Relaxed point defects in Mg6NiO8 (Fm-3m)

Each is one defect in a periodic cell, named by the atoms that it adds and removes. Nearby atoms may have rearranged, and its site needn't be the most stable one. Unless it was free, the lattice is the bulk crystal's, which may come from another functional.

N in place of one O atom (Mg36NNi6O47, charge +1, atomic moments summing to 1.5 μB), loosely relaxed in r2SCAN:
90
Lattice="8.3274 -4.1637 4.1637 8.3274 4.1637 -4.1637 4.1637 8.3274 4.1637" pbc="T T T"
O 8.344 4.162 -2.262
O 10.406 6.222 -2.108
Mg 10.406 4.164 -1.934
Ni 8.329 0 -0.001
O 8.332 1.898 -0.004
Mg 6.245 2.076 -0.002
Mg 10.41 2.073 0.019
Mg 14.557 2.072 -0.005
O 4.152 2.275 -0.002
O 12.482 2.263 -0.005
O 6.065 4.165 -0.002
O 10.593 4.165 0.041
Ni 12.494 4.16 0.011
O 14.387 4.153 -0.01
O 12.488 6.057 -0.004
Mg 10.415 6.254 0.021
O 8.332 6.425 -0.004
O 10.228 8.325 -0.005
O 12.507 10.586 -0.002
O 8.333 -0.004 1.897
O 4.168 4.164 1.898
O 12.498 4.162 1.902
O 8.315 8.326 1.886
O 16.646 8.328 1.897
Mg 6.243 -0.002 2.075
Mg 10.412 0.021 2.071
Mg 14.559 -0.002 2.07
Mg 4.174 2.077 2.08
O 6.247 2.073 2.075
Mg 8.331 2.079 2.081
O 10.413 2.087 2.086
Mg 12.493 2.086 2.079
O 14.58 2.074 2.07
Mg 16.648 2.092 2.086
Mg 6.251 4.14 2.07
Mg 10.411 4.166 2.097
Mg 14.577 4.162 2.06
Mg 8.337 6.244 2.084
O 10.41 6.25 2.088
Mg 12.494 6.242 2.081
O 14.576 6.239 2.074
Mg 16.656 6.244 2.074
O 6.242 6.269 2.103
Mg 10.409 8.326 2.084
Mg 14.574 8.306 2.087
Mg 8.334 10.407 2.08
O 10.411 10.41 2.078
Mg 12.48 10.395 2.092
O 14.564 10.434 2.055
O 4.148 -0.003 2.268
O 12.486 0 2.266
O 8.324 4.163 2.268
O 16.669 4.161 2.251
O 12.496 8.327 2.264
Mg 14.581 2.07 4.14
O 14.763 4.16 4.115
Ni 16.662 4.161 4.144
Mg 14.576 6.253 4.14
O 8.346 -2.261 4.16
Mg 10.409 -1.931 4.161
O 10.6 0.045 4.164
Ni 12.5 0.016 4.162
O 12.505 1.91 4.162
Mg 6.247 2.063 4.159
Mg 10.413 2.1 4.163
O 8.334 2.259 4.161
O 6.429 4.119 4.159
Ni 8.329 4.151 4.164
O 10.222 4.17 4.171
Mg 6.242 6.094 4.161
O 8.311 6.056 4.163
O 16.65 6.057 4.161
Mg 10.406 6.248 4.162
Mg 18.723 6.254 4.163
O 12.496 6.428 4.164
N 5.927 8.329 4.159
O 10.596 8.327 4.16
O 14.392 8.326 4.161
O 18.905 8.326 4.161
Ni 20.811 8.325 4.162
Mg 14.572 4.162 6.091
Mg 12.484 2.075 6.232
Mg 8.331 6.246 6.241
O 10.411 6.243 6.245
Mg 12.48 6.257 6.231
Mg 10.417 0.021 6.254
O 10.415 2.091 6.251
Mg 10.393 4.166 6.252
O 14.569 6.221 6.267
O 12.51 4.164 6.421

N in place of one O atom (Mg36NNi6O47, charge +3), loosely relaxed in r2SCAN:
90
Lattice="8.3274 -4.1637 4.1637 8.3274 4.1637 -4.1637 4.1637 8.3274 4.1637" pbc="T T T"
O 8.322 4.164 -2.266
N 10.397 6.248 -2.073
Mg 10.393 4.084 -2.048
Ni 0.019 0.023 0.015
O 1.899 0.026 0.025
O 6.437 0.007 0.011
Ni 8.338 -0.002 0.007
O 14.776 0.019 0.01
O 8.336 1.896 -0.001
Mg 6.277 2.085 0.01
Mg 10.408 2.062 0.011
Mg 14.548 2.091 0.008
O 4.17 2.281 0.006
O 12.482 2.285 0
Ni 4.178 4.171 0.006
O 6.067 4.168 0.005
O 10.599 4.16 0.015
Ni 12.484 4.179 -0.004
O 14.38 4.174 -0.001
O 12.479 6.061 -0.008
O 8.324 6.438 0.008
Ni 8.35 8.318 -0.014
O 10.228 8.312 -0.015
O 12.501 10.617 0.008
Mg 10.396 6.223 0.091
O 8.342 0.001 1.902
O 4.172 4.171 1.896
O 12.482 4.174 1.891
O 8.339 8.328 1.883
O 16.659 8.331 1.909
O 6.248 -2.07 2.099
Mg 6.276 0.007 2.085
Mg 10.417 0.008 2.068
Mg 14.552 0.012 2.084
Mg 4.255 2.101 2.078
O 6.272 2.085 2.09
Mg 8.345 2.087 2.089
O 10.413 2.085 2.088
Mg 12.482 2.087 2.086
O 14.553 2.092 2.084
Mg 16.563 2.074 2.097
Mg 6.276 4.165 2.09
Mg 10.408 4.162 2.112
Mg 14.548 4.167 2.081
Mg 12.484 6.248 2.109
O 14.576 6.239 2.08
O 6.247 6.26 2.09
Mg 8.331 6.252 2.116
O 10.407 6.25 2.102
Mg 16.668 6.272 2.08
Mg 10.413 8.324 2.112
Mg 14.574 8.329 2.085
O 10.408 10.411 2.078
Mg 12.495 10.386 2.086
O 14.571 10.399 2.088
Mg 16.647 10.395 2.09
O 4.151 0.022 2.277
O 12.492 0 2.275
O 8.336 4.176 2.279
O 16.668 4.155 2.271
O 12.491 8.322 2.272
Mg 10.424 -2.047 4.082
O 8.34 -2.262 4.18
O 10.616 0.012 4.161
O 12.492 1.901 4.173
Mg 6.276 2.089 4.167
Mg 10.416 2.105 4.165
Mg 14.551 2.088 4.162
O 8.341 2.274 4.175
O 6.438 4.163 4.168
Ni 8.339 4.17 4.177
O 10.232 4.176 4.181
O 14.778 4.162 4.153
O 16.671 6.05 4.15
O 8.328 6.068 4.18
Mg 6.248 6.226 4.178
Mg 14.582 6.248 4.165
Mg 10.411 6.254 4.173
Mg 18.75 6.276 4.158
O 12.496 6.43 4.171
O 14.395 8.321 4.162
Mg 10.427 0.089 6.222
Mg 14.587 4.178 6.225
O 14.584 6.247 6.232
Mg 16.657 6.249 6.225
Mg 12.505 6.258 6.229
O 10.419 2.104 6.253
Mg 12.493 2.112 6.251
Mg 10.418 4.171 6.253
O 12.507 4.187 6.447

N in place of one O atom (Mg36NNi6O47, atomic moments summing to 0.7 μB), loosely relaxed in r2SCAN:
90
Lattice="8.3274 -4.1637 4.1637 8.3274 4.1637 -4.1637 4.1637 8.3274 4.1637" pbc="T T T"
O 8.332 4.158 -2.261
O 10.405 6.222 -2.109
Mg 10.4 4.126 -2.021
O 8.319 1.896 -0.002
Mg 6.239 2.083 -0.008
Mg 10.404 2.07 0.007
Mg 14.565 2.059 -0.004
O 4.158 2.275 -0.013
O 12.484 2.264 0.004
O 6.06 4.168 -0.002
O 10.589 4.159 0.015
Ni 12.489 4.157 0.003
O 14.383 4.157 -0.006
O 12.482 6.056 -0.008
Mg 10.403 6.242 -0.001
Mg 14.565 6.236 -0.004
O 8.326 6.429 -0.006
O 10.22 8.323 -0.012
O 12.495 10.582 -0.001
O 8.319 0.001 1.893
O 4.162 4.163 1.894
O 12.487 4.164 1.899
O 8.321 8.333 1.884
O 16.648 8.317 1.891
Mg 6.237 -0.006 2.078
Mg 10.406 0.012 2.068
Mg 14.567 0.002 2.056
Mg 4.155 2.072 2.068
O 6.236 2.079 2.077
Mg 8.32 2.08 2.078
O 10.405 2.085 2.08
Mg 12.492 2.085 2.081
O 14.573 2.084 2.078
Mg 16.651 2.074 2.069
Mg 6.239 4.161 2.079
Mg 10.401 4.164 2.085
Mg 14.573 4.16 2.067
O 10.398 6.247 2.081
Mg 12.481 6.243 2.076
O 14.567 6.242 2.076
Mg 16.654 6.24 2.072
O 6.24 6.27 2.099
Mg 8.318 6.252 2.086
Mg 10.403 8.33 2.074
Mg 14.567 8.315 2.087
O 10.399 10.409 2.078
Mg 12.477 10.404 2.08
O 14.564 10.38 2.105
Mg 16.648 10.398 2.088
O 4.154 -0.01 2.27
O 12.488 0.008 2.264
O 8.318 4.164 2.262
O 16.658 4.157 2.254
O 12.483 8.323 2.262
Mg 10.402 -2.017 4.123
O 14.755 4.165 4.137
O 16.652 6.059 4.149
Mg 14.569 6.253 4.15
O 8.333 -2.258 4.154
O 10.594 0.02 4.156
Ni 12.493 0.009 4.158
O 12.494 1.905 4.164
Mg 10.409 2.09 4.162
Mg 14.574 2.081 4.153
O 8.323 2.26 4.157
O 6.423 4.143 4.162
Ni 8.322 4.158 4.16
O 10.217 4.163 4.165
Ni 16.653 4.165 4.151
O 8.317 6.054 4.168
Mg 6.236 6.18 4.195
Mg 10.401 6.243 4.164
Mg 18.731 6.265 4.157
O 12.483 6.428 4.155
Ni 4.168 8.325 4.16
N 6.018 8.327 4.158
O 10.583 8.327 4.158
Ni 12.479 8.326 4.16
O 14.378 8.325 4.159
O 18.859 8.326 4.159
Mg 10.411 0.004 6.24
O 10.407 2.08 6.238
Mg 12.486 2.088 6.247
Mg 14.565 4.202 6.173
O 10.399 6.245 6.24
Mg 12.478 6.247 6.237
O 14.565 6.274 6.214
Mg 16.649 6.254 6.23
Mg 10.402 4.162 6.262
O 12.496 4.167 6.416

N in place of one O atom (Mg36NNi6O47, charge +2, atomic moments summing to 2.4 μB), loosely relaxed in r2SCAN:
90
Lattice="8.3274 -4.1637 4.1637 8.3274 4.1637 -4.1637 4.1637 8.3274 4.1637" pbc="T T T"
O 8.344 4.182 -2.266
Mg 10.411 4.037 -2.085
N 10.413 6.245 -2.083
Ni 0.01 0.014 0.007
O 1.9 0.015 0.013
O 6.434 0.004 0.008
O 14.772 0.015 0.01
O 8.339 1.895 -0.005
Mg 6.279 2.078 -0.001
Mg 10.406 2.058 0.002
Mg 14.547 2.088 -0.006
O 4.15 2.265 0.018
O 12.477 2.281 -0.008
Ni 4.162 4.157 0.005
O 6.053 4.157 0.005
O 10.591 4.187 -0.024
Ni 12.48 4.173 -0.011
O 14.373 4.168 -0.005
O 12.476 6.062 -0.02
O 8.344 6.427 -0.02
Ni 8.338 8.318 -0.015
O 10.227 8.313 -0.017
O 12.497 10.61 0.005
Mg 10.411 6.248 0.125
O 8.342 -0.004 1.898
O 4.15 4.144 1.897
O 12.477 4.17 1.881
O 8.333 8.321 1.88
O 16.657 8.326 1.901
O 6.248 -2.071 2.095
Mg 6.278 -0.003 2.081
Mg 10.408 0.004 2.058
Mg 14.55 -0.002 2.086
Mg 4.294 2.079 2.083
O 6.281 2.081 2.081
Mg 8.348 2.081 2.082
O 10.416 2.082 2.081
Mg 12.475 2.082 2.08
O 14.539 2.082 2.08
Mg 16.532 2.083 2.079
Mg 6.279 4.163 2.084
Mg 10.406 4.16 2.104
Mg 14.547 4.169 2.074
O 6.245 6.248 2.079
Mg 8.328 6.243 2.109
O 10.408 6.249 2.11
Mg 12.493 6.247 2.104
O 14.575 6.231 2.07
Mg 16.655 6.27 2.075
Mg 10.412 8.328 2.11
Mg 14.572 8.314 2.077
O 10.409 10.41 2.078
Mg 12.492 10.381 2.083
O 14.572 10.379 2.078
O 4.148 0.019 2.264
O 12.481 -0.01 2.277
O 16.674 4.145 2.259
O 8.338 4.168 2.267
O 12.488 8.318 2.263
Mg 10.412 -2.083 4.037
O 14.772 4.152 4.147
O 16.666 6.046 4.148
Mg 14.576 6.244 4.148
O 8.347 -2.261 4.181
O 10.599 -0.023 4.186
O 12.481 1.886 4.173
Mg 6.278 2.082 4.165
Mg 10.408 2.104 4.158
Mg 14.55 2.076 4.164
O 8.341 2.265 4.166
O 6.435 4.154 4.158
Ni 8.334 4.164 4.168
O 10.231 4.171 4.173
O 8.325 6.063 4.172
Mg 6.248 6.216 4.162
Mg 10.409 6.249 4.176
Mg 18.743 6.272 4.165
O 12.494 6.425 4.163
Ni 12.498 8.323 4.163
O 14.394 8.317 4.155
Mg 10.412 0.125 6.246
Mg 12.496 2.106 6.25
Mg 10.412 4.179 6.246
Mg 14.58 4.161 6.218
Mg 8.33 6.222 6.243
O 14.581 6.239 6.213
Mg 16.66 6.24 6.22
Mg 12.492 6.251 6.22
O 10.417 2.114 6.251
O 12.502 4.178 6.443

N in place of one O atom (Mg78NNi13O103, charge -1), loosely relaxed in r2SCAN:
195
Lattice="12.4911 0 -4.1637 4.1637 -12.4911 0 0 4.1637 -12.4911" pbc="T T T"
O 12.489 -4.162 -14.756
O 8.324 0.002 -14.757
Mg 14.573 -8.326 -14.603
O 10.407 -6.244 -14.573
Mg 12.491 -6.247 -14.574
O 14.569 -6.24 -14.568
Mg 10.407 -4.162 -14.572
Mg 14.574 -4.168 -14.577
Mg 8.327 -2.078 -14.572
O 10.409 -2.078 -14.574
Mg 12.49 -2.081 -14.573
Mg 10.411 0.007 -14.577
Mg 8.328 2.085 -14.574
O 10.405 2.078 -14.569
Mg 12.499 2.094 -14.584
O 12.484 -8.327 -14.38
O 12.489 -0.002 -14.386
Ni 4.194 -8.327 -12.491
N 6.112 -8.327 -12.491
O 10.588 -8.327 -12.49
Ni 12.488 -8.327 -12.486
O 14.385 -8.328 -12.493
O 4.16 -6.415 -12.49
O 12.489 -6.429 -12.491
Mg 6.245 -6.261 -12.492
Mg 14.575 -6.25 -12.496
Mg 10.409 -6.242 -12.491
O 8.336 -6.047 -12.491
O 6.436 -4.158 -12.491
Ni 8.333 -4.158 -12.492
O 10.232 -4.157 -12.491
O 14.754 -4.164 -12.491
O 8.328 -2.255 -12.491
Mg 6.246 -2.083 -12.492
Mg 10.407 -2.077 -12.492
O 4.164 -1.908 -12.492
O 12.488 -1.9 -12.49
O 2.272 -0.006 -12.492
Ni 4.169 -0.004 -12.492
O 6.067 -0.004 -12.491
O 10.591 0.002 -12.491
Ni 12.489 0 -12.489
O 4.171 1.884 -12.491
O 12.489 1.896 -12.487
Mg 2.081 2.098 -12.491
Mg 6.244 2.081 -12.491
Mg 10.411 2.086 -12.497
O 8.325 2.266 -12.491
O 4.161 -8.326 -10.579
O 12.49 -8.327 -10.587
O 8.33 -4.156 -10.593
O 4.167 -0.007 -10.593
O 12.489 0 -10.589
Mg 6.245 -8.326 -10.425
Mg 10.409 -8.327 -10.406
Mg 14.571 -8.329 -10.41
Mg 4.172 -6.256 -10.419
O 6.25 -6.212 -10.377
Mg 8.317 -6.246 -10.41
O 10.407 -6.244 -10.408
Mg 12.489 -6.246 -10.41
O 14.571 -6.249 -10.41
Mg 6.245 -4.163 -10.407
Mg 10.407 -4.162 -10.408
Mg 14.57 -4.166 -10.412
O 2.08 -2.083 -10.408
Mg 4.163 -2.084 -10.41
O 6.246 -2.081 -10.409
Mg 8.328 -2.078 -10.41
O 10.409 -2.079 -10.409
Mg 12.49 -2.082 -10.409
Mg 2.081 0.001 -10.408
Mg 6.244 0.001 -10.41
Mg 10.407 0.002 -10.409
O 2.085 2.05 -10.376
Mg 4.153 2.084 -10.411
O 6.244 2.082 -10.409
Mg 8.326 2.083 -10.409
O 10.407 2.083 -10.41
O 8.336 -8.326 -10.212
O 4.161 -4.161 -10.223
O 12.488 -4.165 -10.228
O 8.326 0.003 -10.232
O 12.488 -10.591 -8.328
Mg 10.408 -10.408 -8.327
Mg 14.574 -10.412 -8.323
O 6.435 -8.326 -8.322
Ni 8.333 -8.326 -8.324
O 10.231 -8.326 -8.321
O 14.754 -8.328 -8.328
O 8.331 -6.427 -8.319
Mg 6.245 -6.242 -8.328
Mg 10.407 -6.243 -8.325
Mg 14.57 -6.249 -8.327
O 4.161 -6.059 -8.324
O 12.488 -6.065 -8.329
Ni 4.161 -4.163 -8.327
O 6.059 -4.155 -8.319
O 10.59 -4.163 -8.327
Ni 12.489 -4.165 -8.328
O 4.161 -2.263 -8.327
O 12.489 -2.268 -8.331
Mg 2.08 -2.084 -8.327
Mg 6.244 -2.079 -8.328
Mg 10.41 -2.076 -8.323
O 8.325 -1.896 -8.328
O 1.895 -0.008 -8.321
O 6.424 0.002 -8.329
Ni 8.324 0.001 -8.333
O 10.221 0.002 -8.326
Mg 2.081 2.08 -8.327
O 4.167 2.267 -8.321
O 8.328 -8.326 -6.42
O 4.161 -4.162 -6.427
O 12.489 -4.167 -6.431
O 8.32 0.001 -6.439
O 10.405 -2.085 -6.251
O 6.244 -10.409 -6.246
Mg 8.327 -10.408 -6.245
O 10.41 -10.407 -6.245
Mg 12.492 -10.41 -6.243
O 14.569 -10.403 -6.25
Mg 6.246 -8.326 -6.246
Mg 10.408 -8.326 -6.242
Mg 14.574 -8.332 -6.24
Mg 4.161 -6.244 -6.246
O 6.244 -6.242 -6.246
Mg 8.327 -6.245 -6.242
O 10.408 -6.243 -6.242
Mg 12.49 -6.245 -6.246
O 14.571 -6.247 -6.245
Mg 6.244 -4.161 -6.244
Mg 10.41 -4.157 -6.241
O 2.08 -2.084 -6.245
Mg 4.162 -2.08 -6.247
O 6.245 -2.08 -6.246
Mg 8.328 -2.078 -6.244
Mg 12.499 -2.07 -6.234
Mg 2.082 -0.001 -6.244
Mg 6.243 0.002 -6.248
Mg 10.408 0.002 -6.215
Mg -0.001 2.083 -6.246
O 4.162 -8.326 -6.066
O 12.488 -8.326 -6.06
O 8.325 -4.163 -6.061
O 4.164 0.001 -6.071
O 12.488 0.001 -6.076
O 8.331 -10.592 -4.169
Mg 6.244 -10.407 -4.165
Mg 10.407 -10.408 -4.163
Mg 14.572 -10.44 -4.163
O 4.161 -10.222 -4.167
O 12.484 -10.214 -4.163
Ni 4.161 -8.326 -4.166
O 6.058 -8.319 -4.171
O 10.589 -8.325 -4.162
Ni 12.487 -8.32 -4.162
O 14.384 -8.33 -4.163
O 4.161 -6.427 -4.165
O 12.491 -6.42 -4.163
Mg 6.244 -6.244 -4.166
Mg 10.408 -6.243 -4.163
O 8.326 -6.066 -4.162
O 1.896 -4.173 -4.172
O 6.423 -4.164 -4.163
Ni 8.323 -4.167 -4.164
O 10.219 -4.16 -4.163
O 8.319 -2.273 -4.163
Mg 2.081 -2.084 -4.163
Mg 6.243 -2.081 -4.163
Mg 10.408 -2.05 -4.164
O 4.167 -1.898 -4.17
O 12.488 -1.911 -4.163
O 2.271 0.001 -4.169
Ni 4.168 0.001 -4.168
O 6.068 0.001 -4.168
O 10.476 0.001 -4.163
O 4.161 -8.325 -2.27
O 4.172 0.001 -2.279
Mg 4.171 -10.42 -2.07
O 6.249 -10.375 -2.116
Mg 8.316 -10.41 -2.08
Mg 6.244 -8.327 -2.083
Mg 4.162 -6.248 -2.081
O 6.245 -6.245 -2.085
Mg 2.081 -4.164 -2.084
Mg 6.244 -4.163 -2.081
O 2.086 -2.114 -2.114
Mg 4.152 -2.079 -2.08
O 6.243 -2.082 -2.082
Mg 2.081 0.001 -2.065
Mg 6.244 0 -2.083
O 8.331 -8.32 -1.899
O 4.167 -4.171 -1.899
Mg 2.082 -6.247 0.001

Cu in place of one Mg atom (CuMg35Ni6O48, charge +1, atomic moments summing to 1.9 μB), loosely relaxed in r2SCAN:
90
Lattice="8.3274 -4.1637 4.1637 8.3274 4.1637 -4.1637 4.1637 8.3274 4.1637" pbc="T T T"
Ni 8.331 4.169 -4.158
O 8.33 4.221 -2.259
Mg 4.167 2.083 -2.083
O 10.402 2.088 -2.082
Mg 6.239 4.152 -2.077
Mg 10.422 4.151 -2.076
Cu 8.329 6.246 -2.082
O 10.365 6.245 -2.084
O 8.33 6.42 -0.057
O 1.899 0.01 0.007
O 14.763 0.008 0.009
O 8.329 1.897 -0.004
Mg 6.253 2.081 0
Mg 10.407 2.082 -0.001
Mg 14.566 2.088 -0.014
O 4.162 2.262 0.005
O 12.498 2.266 0.009
Ni 4.164 4.16 -0.002
O 6.062 4.167 -0.002
O 10.596 4.167 -0.003
Ni 12.494 4.164 -0.002
O 14.391 4.161 0.002
O 12.49 6.062 -0.009
Mg 6.239 6.241 0.009
Mg 10.422 6.241 0.01
Ni 8.332 8.319 -0.009
O 10.227 8.32 -0.01
Mg 10.412 10.41 -0.002
O 12.495 10.614 0.011
O 8.331 -0.002 1.895
O 4.163 4.159 1.898
O 12.498 4.155 1.896
O 8.331 8.316 1.875
O 16.657 8.336 1.9
Mg 4.167 -2.078 2.084
O 6.26 -2.081 2.086
Mg 6.253 -0.001 2.08
Mg 10.408 0.001 2.079
Mg 4.197 2.083 2.082
O 6.252 2.08 2.08
Mg 8.33 2.083 2.081
O 10.407 2.081 2.079
Mg 12.461 2.083 2.082
O 14.621 2.082 2.08
Mg 6.253 4.161 2.083
Mg 10.407 4.162 2.082
Mg 14.566 4.176 2.076
Mg 4.166 6.247 2.081
O 6.254 6.248 2.08
Mg 8.331 6.237 2.11
O 10.402 6.244 2.074
Mg 12.495 6.243 2.078
O 14.587 6.239 2.079
Mg 16.657 6.275 2.072
Mg 6.249 8.327 2.081
Mg 10.416 8.321 2.08
Mg 14.576 8.327 2.081
O 10.418 10.41 2.076
Mg 12.495 10.382 2.091
O 4.163 0.01 2.263
O 12.499 0.007 2.262
O 16.658 4.108 2.256
O 8.329 4.168 2.265
O 12.494 8.32 2.26
O 8.331 -2.258 4.22
Mg 10.421 -2.075 4.151
O 10.595 -0.001 4.165
O 12.499 1.897 4.158
Mg 6.253 2.084 4.162
Mg 10.408 2.085 4.16
O 8.331 2.267 4.166
O 6.432 4.169 4.165
Ni 8.331 4.165 4.162
O 10.229 4.167 4.167
O 14.763 4.155 4.155
O 16.657 6.04 4.151
O 8.331 6.065 4.171
Mg 6.252 6.248 4.168
Mg 10.412 6.247 4.162
Mg 14.572 6.245 4.156
O 12.493 6.426 4.155
O 10.596 8.327 4.159
Ni 12.495 8.326 4.16
O 14.393 8.324 4.162
Mg 10.422 0.011 6.24
O 10.406 2.081 6.247
Mg 10.408 4.169 6.247
O 14.57 6.241 6.244
Mg 12.493 6.256 6.216
O 12.493 4.176 6.45

Cu in place of one Mg atom (CuMg35Ni6O48, charge +3), loosely relaxed in r2SCAN:
90
Lattice="8.3274 -4.1637 4.1637 8.3274 4.1637 -4.1637 4.1637 8.3274 4.1637" pbc="T T T"
O 8.329 4.249 -2.261
O 10.39 2.093 -2.081
Mg 12.489 2.089 -2.076
Mg 6.227 4.134 -2.076
Mg 10.426 4.141 -2.078
O 10.261 6.248 -2.086
O 8.329 6.423 -0.081
O 1.892 0.017 0.012
O 14.76 0.014 0.014
Ni 16.654 0.012 0.008
O 8.326 1.89 -0.013
Mg 6.255 2.08 0
Mg 10.395 2.079 0.004
Mg 14.552 2.088 -0.025
O 4.151 2.265 0.013
O 12.498 2.268 0.018
O 6.056 4.167 -0.005
O 10.594 4.168 -0.005
Ni 12.488 4.163 -0.001
O 14.383 4.16 0.002
O 12.481 6.059 -0.022
Mg 6.227 6.237 0.028
Mg 10.427 6.24 0.021
Ni 8.327 8.317 -0.01
O 10.221 8.314 -0.018
O 12.491 10.633 0.017
O 8.324 -0.011 1.89
O 4.151 4.148 1.897
O 12.498 4.144 1.894
O 8.328 8.311 1.861
O 16.65 8.344 1.906
O 6.261 -2.079 2.09
Mg 12.489 -2.079 2.082
Mg 6.255 0.006 2.077
Mg 10.396 0 2.076
Mg 4.242 2.084 2.078
O 6.263 2.083 2.079
Mg 8.326 2.082 2.08
O 10.39 2.079 2.083
Mg 12.412 2.08 2.082
O 14.719 2.08 2.082
Cu 16.654 2.083 2.079
Mg 6.254 4.163 2.082
Mg 10.395 4.157 2.084
Mg 14.552 4.186 2.076
Mg 8.325 6.235 2.139
O 10.391 6.242 2.069
Mg 12.489 6.238 2.072
O 14.588 6.234 2.078
O 6.253 6.251 2.081
Mg 16.655 6.305 2.07
Mg 10.412 8.32 2.075
Mg 14.571 8.327 2.08
Mg 12.488 10.35 2.091
O 10.417 10.408 2.076
O 4.153 0.02 2.267
O 12.5 0.016 2.266
O 16.649 4.079 2.258
O 8.326 4.176 2.271
O 12.491 8.311 2.255
Mg 10.424 -2.074 4.131
O 12.5 1.896 4.147
O 16.65 6.023 4.144
O 12.487 6.42 4.145
O 8.322 -2.258 4.24
O 10.591 -0.004 4.164
Ni 12.487 -0.002 4.164
Mg 6.256 2.085 4.156
Mg 10.396 2.084 4.163
O 8.324 2.272 4.174
O 14.76 4.147 4.15
O 6.432 4.172 4.168
Ni 8.325 4.173 4.173
O 10.219 4.17 4.17
O 8.326 6.07 4.178
Mg 10.406 6.246 4.161
Mg 14.566 6.24 4.156
Mg 18.734 6.246 4.163
Mg 6.248 6.251 4.168
O 10.596 8.322 4.154
Ni 12.49 8.317 4.153
O 14.384 8.32 4.155
Mg 10.424 0.031 6.236
Mg 12.489 2.079 6.242
Mg 10.401 4.171 6.249
Mg 14.57 4.164 6.245
O 14.561 6.24 6.242
Mg 12.491 6.256 6.184
O 10.397 2.084 6.251
O 12.484 4.181 6.465

Cu in place of one Mg atom (CuMg35Ni6O48, charge +2, atomic moments summing to 0.9 μB), relaxed in r2SCAN:
90
Lattice="8.3274 -4.1637 4.1637 8.3274 4.1637 -4.1637 4.1637 8.3274 4.1637" pbc="T T T"
Ni 8.336 4.176 -4.152
O 8.337 4.226 -2.261
O 10.405 2.089 -2.078
Mg 6.246 4.131 -2.077
Mg 10.429 4.133 -2.076
Cu 8.333 6.243 -2.083
O 10.273 6.245 -2.085
O 8.337 6.422 -0.067
O 1.902 0.014 0.011
O 14.77 0.013 0.014
O 8.335 1.892 -0.009
Mg 6.266 2.073 0.001
Mg 10.405 2.076 0.001
Mg 14.572 2.09 -0.032
O 4.16 2.265 0.011
O 12.513 2.267 0.016
Ni 4.174 4.163 -0.002
O 6.071 4.164 -0.005
O 10.603 4.166 -0.005
Ni 12.501 4.162 -0.002
O 14.399 4.16 0.001
O 12.488 6.057 -0.02
Mg 6.246 6.237 0.029
Mg 10.429 6.236 0.027
Ni 8.338 8.314 -0.016
O 10.232 8.313 -0.019
Mg 10.419 10.409 -0.003
O 12.501 10.625 0.012
O 8.337 -0.008 1.891
O 4.16 4.149 1.895
O 12.513 4.143 1.893
O 8.337 8.311 1.863
O 16.663 8.34 1.903
Mg 4.173 -2.082 2.081
O 6.269 -2.077 2.088
Mg 6.267 0.003 2.074
Mg 10.406 0.002 2.072
Mg 4.244 2.081 2.079
O 6.267 2.082 2.079
Mg 8.337 2.081 2.079
O 10.406 2.08 2.08
Mg 12.426 2.08 2.08
O 14.724 2.08 2.08
Mg 6.267 4.159 2.086
Mg 10.405 4.158 2.085
Mg 14.572 4.192 2.071
Mg 4.174 6.248 2.082
O 6.262 6.248 2.082
Mg 8.338 6.234 2.134
O 10.405 6.239 2.071
Mg 12.502 6.242 2.079
O 14.597 6.235 2.073
Mg 16.664 6.298 2.069
Mg 6.254 8.326 2.08
Mg 10.423 8.317 2.079
Mg 14.582 8.326 2.079
Mg 8.337 10.405 2.076
O 10.425 10.406 2.076
Mg 12.501 10.354 2.09
O 4.16 0.017 2.266
O 12.514 0.013 2.264
O 16.665 4.098 2.256
O 8.335 4.169 2.268
O 12.501 8.312 2.255
Mg 10.429 -2.076 4.129
O 12.514 1.896 4.147
O 14.771 4.147 4.149
O 16.663 6.029 4.147
O 12.499 6.42 4.148
O 8.338 -2.26 4.227
O 10.605 -0.004 4.163
Mg 6.267 2.086 4.157
Mg 10.406 2.087 4.157
O 8.338 2.269 4.168
O 6.439 4.169 4.165
Ni 8.338 4.168 4.167
O 10.236 4.166 4.168
O 8.337 6.068 4.175
Mg 6.26 6.245 4.171
Mg 10.418 6.244 4.161
Mg 14.577 6.245 4.151
O 10.601 8.322 4.155
Ni 12.501 8.32 4.155
O 14.399 8.321 4.158
Mg 10.429 0.031 6.235
O 10.413 2.083 6.246
Mg 10.413 4.172 6.244
O 14.576 6.24 6.24
Mg 12.5 6.255 6.19
O 12.5 4.178 6.46
